Relaxed crystal structures

Y5Bi18IrO36 (P-3), relaxed in r2SCAN:
{"group": "P-3", "cell": {"a": 10.18, "c": 11.363}, "sites": [["Y", "1a", 0, 0, 0], ["Ir", "1b", 0, 0, 0.5], ["Y", "2d", "1/3", "2/3", 0.6883], ["Y", "2d", "1/3", "2/3", 0.185], ["Bi", "6g", 0.0621, 0.2732, 0.216], ["Bi", "6g", 0.6903, 0.6252, 0.5395], ["Bi", "6g", 0.3455, 0.9065, 0.8984], ["O", "6g", 0.0049, 0.1747, 0.8745], ["O", "6g", 0.6896, 0.507, 0.1592], ["O", "6g", 0.3044, 0.849, 0.6134], ["O", "6g", 0.0844, 0.2007, 0.4125], ["O", "6g", 0.727, 0.5427, 0.7049], ["O", "6g", 0.3027, 0.8383, 0.0783]]}

Y2Bi12InIrO24 (R-3), relaxed in r2SCAN:
{"group": "R-3", "cell": {"a": 10.22, "c": 22.078}, "sites": [["Ir", "3a", 0, 0, 0], ["In", "3b", 0, 0, 0.5], ["Y", "6c", 0, 0, 0.2502], ["Bi", "18f", 0.0486, 0.2542, 0.1429], ["Bi", "18f", 0.0451, 0.2614, 0.6467], ["O", "18f", 0.0197, 0.1743, 0.8182], ["O", "18f", 0.0171, 0.1771, 0.3147], ["O", "18f", 0.0554, 0.195, 0.0491], ["O", "18f", 0.0498, 0.2028, 0.5532]]}

Y3Bi12IrO24 (R-3), relaxed in r2SCAN:
{"group": "R-3", "cell": {"a": 10.278, "c": 22.058}, "sites": [["Ir", "3a", 0, 0, 0], ["Y", "3b", 0, 0, 0.5], ["Y", "6c", 0, 0, 0.251], ["Bi", "18f", 0.0498, 0.2506, 0.1422], ["Bi", "18f", 0.0434, 0.2642, 0.6482], ["O", "18f", 0.0217, 0.1732, 0.8194], ["O", "18f", 0.0169, 0.178, 0.314], ["O", "18f", 0.0594, 0.1941, 0.0487], ["O", "18f", 0.0469, 0.207, 0.5556]]}

Y2Bi12ScIrO24 (R-3), relaxed in r2SCAN:
{"group": "R-3", "cell": {"a": 10.412, "c": 21.277}, "sites": [["Ir", "3a", 0, 0, 0], ["Sc", "3b", 0, 0, 0.5], ["Y", "6c", 0, 0, 0.2464], ["Bi", "18f", 0.042, 0.2506, 0.9022], ["Bi", "18f", 0.0567, 0.2653, 0.4003], ["O", "18f", 0.0265, 0.1624, 0.0642], ["O", "18f", 0.0084, 0.1704, 0.5591], ["O", "18f", 0.0688, 0.2062, 0.3033], ["O", "18f", 0.0357, 0.2039, 0.8064]]}

Y2Bi12HfRuO24 (R-3), relaxed in r2SCAN:
{"group": "R-3", "cell": {"a": 10.491, "c": 21.294}, "sites": [["Ru", "3a", 0, 0, 0], ["Hf", "3b", 0, 0, 0.5], ["Y", "6c", 0, 0, 0.2466], ["Bi", "18f", 0.039, 0.243, 0.9025], ["Bi", "18f", 0.0587, 0.2739, 0.4001], ["O", "18f", 0.0259, 0.164, 0.0675], ["O", "18f", -0.0017, 0.1632, 0.5568], ["O", "18f", 0.0731, 0.2063, 0.3036], ["O", "18f", 0.0304, 0.2012, 0.8061]]}

Y2Bi12SnRuO24 (R-3), relaxed in r2SCAN:
{"group": "R-3", "cell": {"a": 10.5, "c": 21.166}, "sites": [["Ru", "3a", 0, 0, 0], ["Sn", "3b", 0, 0, 0.5], ["Y", "6c", 0, 0, 0.2469], ["Bi", "18f", 0.0415, 0.2441, 0.9027], ["Bi", "18f", 0.0579, 0.2719, 0.4006], ["O", "18f", 0.0261, 0.1644, 0.0675], ["O", "18f", 0.0016, 0.1632, 0.5572], ["O", "18f", 0.0721, 0.2073, 0.3035], ["O", "18f", 0.0347, 0.2028, 0.8057]]}

Y2Bi12GeRuO24 (R-3), relaxed in r2SCAN:
{"group": "R-3", "cell": {"a": 10.475, "c": 20.769}, "sites": [["Ru", "3a", 0, 0, 0], ["Ge", "3b", 0, 0, 0.5], ["Y", "6c", 0, 0, 0.2479], ["Bi", "18f", 0.0476, 0.2486, 0.9038], ["Bi", "18f", 0.0553, 0.2642, 0.403], ["O", "18f", 0.0264, 0.1678, 0.0671], ["O", "18f", 0.0098, 0.155, 0.5541], ["O", "18f", 0.0674, 0.2081, 0.3036], ["O", "18f", 0.0437, 0.2067, 0.8049]]}

Y2Bi12HfOsO24 (R-3), relaxed in r2SCAN:
{"group": "R-3", "cell": {"a": 10.475, "c": 21.418}, "sites": [["Os", "3a", 0, 0, 0], ["Hf", "3b", 0, 0, 0.5], ["Y", "6c", 0, 0, 0.2462], ["Bi", "18f", 0.0396, 0.2449, 0.9015], ["Bi", "18f", 0.0572, 0.2734, 0.3992], ["O", "18f", 0.0249, 0.1599, 0.0688], ["O", "18f", -0.0047, 0.1617, 0.5566], ["O", "18f", 0.0753, 0.2057, 0.3037], ["O", "18f", 0.0314, 0.2039, 0.8051]]}

Y2Bi12PtRuO24 (R-3), relaxed in r2SCAN:
{"group": "R-3", "cell": {"a": 10.482, "c": 20.936}, "sites": [["Ru", "3a", 0, 0, 0], ["Pt", "3b", 0, 0, 0.5], ["Y", "6c", 0, 0, 0.2481], ["Bi", "18f", 0.0461, 0.2472, 0.903], ["Bi", "18f", 0.0561, 0.2659, 0.4019], ["O", "18f", 0.0259, 0.1669, 0.0669], ["O", "18f", 0.012, 0.162, 0.5583], ["O", "18f", 0.0667, 0.2087, 0.3036], ["O", "18f", 0.0434, 0.2052, 0.8049]]}

Y2Bi12RuO21(TeO3) (R3), relaxed in r2SCAN:
{"group": "R3", "cell": {"a": 10.665, "c": 20.674}, "sites": [["Ru", "3a", 0, 0, 0.0014], ["Te", "3a", 0, 0, 0.4997], ["Y", "3a", 0, 0, 0.2445], ["Y", "3a", 0, 0, 0.7502], ["Bi", "9b", 0.0413, 0.2415, 0.9044], ["Bi", "9b", 0.9582, 0.7524, 0.0932], ["Bi", "9b", 0.078, 0.2873, 0.404], ["Bi", "9b", 0.9448, 0.7176, 0.5949], ["O", "9b", 0.0378, 0.1686, 0.0671], ["O", "9b", 0.9763, 0.8355, 0.9328], ["O", "9b", -0.0061, 0.1496, 0.5523], ["O", "9b", 0.0068, 0.7872, 0.4495], ["O", "9b", 0.0838, 0.2082, 0.3015], ["O", "9b", 0.9253, 0.7986, 0.6911], ["O", "9b", 0.0145, 0.1888, 0.8064], ["O", "9b", 0.9497, 0.7867, 0.194]]}

Y2Bi12PtRuO24 (P-1), relaxed in r2SCAN:
{"group": "P-1", "cell": {"a": 9.438, "b": 9.316, "c": 9.12, "alpha": 68.5, "beta": 69.74, "gamma": 68.04}, "sites": [["Ru", "1a", 0, 0, 0], ["Pt", "1h", 0.5, 0.5, 0.5], ["Y", "2i", 0.2487, 0.2521, 0.2466], ["Bi", "2i", 0.9617, 0.1134, 0.6303], ["Bi", "2i", 0.6504, 0.9668, 0.1025], ["Bi", "2i", 0.1023, 0.6455, 0.9493], ["Bi", "2i", 0.45, 0.6038, 0.1467], ["Bi", "2i", 0.1572, 0.4328, 0.6119], ["Bi", "2i", 0.5843, 0.1474, 0.4752], ["O", "2i", 0.0853, 0.1971, 0.9132], ["O", "2i", 0.8958, 0.0718, 0.2118], ["O", "2i", 0.1809, 0.8762, 0.0932], ["O", "2i", 0.6303, 0.7788, 0.351], ["O", "2i", 0.4018, 0.5868, 0.7015], ["O", "2i", 0.6992, 0.4233, 0.5826], ["O", "2i", 0.3595, 0.4582, 0.0916], ["O", "2i", 0.1002, 0.3494, 0.4628], ["O", "2i", 0.455, 0.1047, 0.3561], ["O", "2i", 0.8625, 0.953, 0.6005], ["O", "2i", 0.6113, 0.8556, 0.9619], ["O", "2i", 0.9545, 0.5865, 0.862]]}

Y2Bi12PtRuO24 (P1), relaxed in r2SCAN:
{"group": "P1", "cell": {"a": 9.325, "b": 9.357, "c": 9.476, "alpha": 68.97, "beta": 67.05, "gamma": 68.55}, "sites": [["Ru", "1a", 0.0131, 0.003, -0.0056], ["Pt", "1a", 0.8652, 0.0378, 0.737], ["Y", "1a", 0.2404, 0.2484, 0.2507], ["Y", "1a", 0.749, 0.7617, 0.7606], ["Bi", "1a", 0.4892, 0.4991, 0.5141], ["Bi", "1a", 0.068, 0.872, 0.3672], ["Bi", "1a", 0.6503, 0.9332, 0.1247], ["Bi", "1a", 0.3661, 0.0533, 0.8851], ["Bi", "1a", 0.1149, 0.6559, 0.9379], ["Bi", "1a", 0.8798, 0.352, 0.0654], ["Bi", "1a", 0.465, 0.6059, 0.1311], ["Bi", "1a", 0.5449, 0.3764, 0.8802], ["Bi", "1a", 0.0998, 0.4602, 0.6308], ["Bi", "1a", 0.874, 0.5406, 0.3908], ["Bi", "1a", 0.6235, 0.1202, 0.4615], ["Bi", "1a", 0.3766, 0.8921, 0.5273], ["O", "1a", 0.118, 0.1758, 0.888], ["O", "1a", 0.909, 0.8166, 0.1039], ["O", "1a", 0.9086, 0.0919, 0.1766], ["O", "1a", 0.0975, 0.9058, 0.8073], ["O", "1a", 0.2107, 0.8808, 0.0578], ["O", "1a", 0.8314, 0.1262, 0.9144], ["O", "1a", 0.5713, 0.7708, 0.3598], ["O", "1a", 0.4473, 0.2608, 0.6206], ["O", "1a", 0.3763, 0.5433, 0.7535], ["O", "1a", 0.6452, 0.4235, 0.2386], ["O", "1a", 0.7163, 0.407, 0.5652], ["O", "1a", 0.2097, 0.6495, 0.4895], ["O", "1a", 0.3736, 0.4357, 0.0983], ["O", "1a", 0.6151, 0.5694, 0.9052], ["O", "1a", 0.0991, 0.3906, 0.4327], ["O", "1a", 0.8823, 0.6163, 0.5836], ["O", "1a", 0.4362, 0.1102, 0.3808], ["O", "1a", 0.5592, 0.9126, 0.6293], ["O", "1a", 0.8724, 0.9509, 0.5679], ["O", "1a", 0.2131, -0.0026, 0.3641], ["O", "1a", 0.6007, 0.8119, 1.0065], ["O", "1a", 0.3889, 0.1737, 0.0218], ["O", "1a", 0.9704, 0.6093, 0.8461], ["O", "1a", 0.01, 0.3828, 0.1834]]}
